Relaxed structures from a DFT study of NH adsorbed on Si-terminated TaSi2(10-12)

They can include metastable forms and reference structures, such as a clean host or a free molecule. Learned potentials proposed many of the starting structures, and made any amorphous part.

A slab (HNSi60Ta27), relaxed in rev-vdW-DF2 with the first 45 atoms held:
89
Lattice="14.3049 0 0 -4.6427 10.6756 0 0 0 22.5" pbc="T T F"
Si 10.787 1.638 6
Si 6.519 2.264 6.038
Si -0.298 5.197 6
Si 9.74 5.822 6.038
Si 2.923 8.755 6
Si -1.344 9.381 6.038
Si 13.721 0.529 6.488
Si 2.636 4.087 6.488
Si 5.857 7.646 6.488
Ta 8.317 0.564 6.88
Si 4.068 1.101 6.86
Ta 11.538 4.123 6.88
Si 7.289 4.66 6.86
Ta 0.454 7.681 6.88
Si 10.509 8.218 6.86
Ta 0.257 3.004 7.31
Ta 3.478 6.563 7.31
Ta 6.698 10.121 7.31
Ta 1.67 0.107 7.74
Ta 4.891 3.665 7.74
Ta 8.112 7.224 7.74
Si 9.069 3.049 7.759
Si -2.015 6.607 7.759
Si 1.205 10.166 7.759
Si 12.182 1.921 8.132
Si 1.098 5.48 8.132
Si 4.319 9.038 8.132
Si 6.761 2.045 8.581
Si 2.493 2.671 8.62
Si 9.981 5.604 8.581
Si 5.714 6.229 8.62
Si -1.103 9.162 8.581
Si 8.935 9.788 8.62
Si 9.695 0.936 9.069
Si -1.389 4.494 9.069
Si 1.831 8.053 9.069
Si 0.042 1.508 9.442
Si 3.263 5.067 9.442
Si 6.483 8.625 9.442
Ta 4.291 0.971 9.461
Ta 7.512 4.53 9.461
Ta 10.733 8.088 9.461
Ta 10.536 3.411 9.891
Ta -0.548 6.97 9.891
Ta 2.672 10.528 9.891
Ta 11.951 0.514 10.329
Si 5.05 3.442 10.311
Ta 0.865 4.068 10.301
Si 8.26 6.997 10.311
Ta 4.085 7.631 10.297
Si -2.806 10.556 10.336
Si 8.18 2.329 10.702
Si 11.404 5.881 10.691
Si 0.323 9.434 10.687
Si 2.742 2.477 11.232
Si 12.785 3.075 11.178
Si 1.686 6.635 11.165
Si 9.182 9.559 11.168
Si 4.92 10.202 11.174
Si 5.921 6.015 11.251
Si 5.646 1.36 11.72
Si 8.863 4.91 11.719
Si -2.209 8.449 11.687
Ta 0.321 1.391 12.041
Ta 3.511 4.976 12.021
Ta 6.711 8.514 12.022
Si 10.394 1.936 12.188
Si -0.684 5.483 12.218
Si 2.536 9.047 12.209
Ta 3.302 0.244 12.44
Ta 6.536 3.789 12.388
Ta 9.771 7.322 12.376
Ta 7.915 0.918 12.846
Ta 11.141 4.465 12.823
Ta 0.041 8.052 12.841
Si 1.13 3.843 12.94
Si 4.331 7.412 12.931
Si 12.333 0.179 13.024
Si 7.357 6.215 13.243
Si 4.171 2.677 13.261
Si 9.88 9.662 13.491
N 1.488 0.274 13.618
Si 12.685 2.575 13.587
Si 8.869 3.312 13.62
Si 1.713 6.245 13.572
Si -2.209 6.86 13.623
Si 4.955 9.808 13.577
Si 1.003 10.443 13.624
H 1.542 0.751 14.524

A slab (HNSi60Ta27), relaxed in rev-vdW-DF2 with the first 45 atoms held:
89
Lattice="14.3049 0 0 -4.6427 10.6756 0 0 0 22.5" pbc="T T F"
Si 10.787 1.638 6
Si 6.519 2.264 6.038
Si -0.298 5.197 6
Si 9.74 5.822 6.038
Si 2.923 8.755 6
Si -1.344 9.381 6.038
Si 13.721 0.529 6.488
Si 2.636 4.087 6.488
Si 5.857 7.646 6.488
Ta 8.317 0.564 6.88
Si 4.068 1.101 6.86
Ta 11.538 4.123 6.88
Si 7.289 4.66 6.86
Ta 0.454 7.681 6.88
Si 10.509 8.218 6.86
Ta 0.257 3.004 7.31
Ta 3.478 6.563 7.31
Ta 6.698 10.121 7.31
Ta 1.67 0.107 7.74
Ta 4.891 3.665 7.74
Ta 8.112 7.224 7.74
Si 9.069 3.049 7.759
Si -2.015 6.607 7.759
Si 1.205 10.166 7.759
Si 12.182 1.921 8.132
Si 1.098 5.48 8.132
Si 4.319 9.038 8.132
Si 6.761 2.045 8.581
Si 2.493 2.671 8.62
Si 9.981 5.604 8.581
Si 5.714 6.229 8.62
Si -1.103 9.162 8.581
Si 8.935 9.788 8.62
Si 9.695 0.936 9.069
Si -1.389 4.494 9.069
Si 1.831 8.053 9.069
Si 0.042 1.508 9.442
Si 3.263 5.067 9.442
Si 6.483 8.625 9.442
Ta 4.291 0.971 9.461
Ta 7.512 4.53 9.461
Ta 10.733 8.088 9.461
Ta 10.536 3.411 9.891
Ta -0.548 6.97 9.891
Ta 2.672 10.528 9.891
Ta 11.945 0.5 10.306
Si 5.051 3.446 10.31
Ta 0.867 4.081 10.304
Si 8.258 7.009 10.32
Ta 4.086 7.634 10.3
Si -2.819 10.558 10.31
Si 8.169 2.32 10.689
Si 11.404 5.88 10.692
Si 0.314 9.441 10.696
Si 12.779 3.079 11.164
Si 1.696 6.647 11.165
Si 9.16 9.568 11.246
Si 4.897 10.19 11.199
Si 2.705 2.462 11.251
Si 5.916 6.03 11.272
Si 5.64 1.362 11.715
Si 8.858 4.926 11.708
Si -2.221 8.481 11.718
Ta 0.293 1.408 12.035
Ta 3.502 4.974 12.033
Ta 6.714 8.529 11.999
Si 10.335 1.981 12.194
Si -0.68 5.512 12.2
Si 2.496 9.045 12.178
Ta 3.321 0.228 12.39
Ta 6.547 3.789 12.385
Ta 9.78 7.335 12.39
Ta 7.903 0.93 12.843
Ta 11.127 4.502 12.844
Ta 0.038 8.042 12.842
Si 12.25 0.62 12.909
Si 1.134 3.908 12.931
Si 4.317 7.51 12.965
Si 4.143 2.67 13.239
Si 7.378 6.226 13.25
Si -3.703 9.776 13.257
Si -1.243 3.002 13.598
Si 1.795 6.346 13.586
Si -2.219 6.887 13.632
Si 1.001 10.436 13.631
Si 8.859 3.349 13.651
Si 4.96 9.839 13.675
N 6.825 9.931 13.79
H 7.273 9.595 14.65
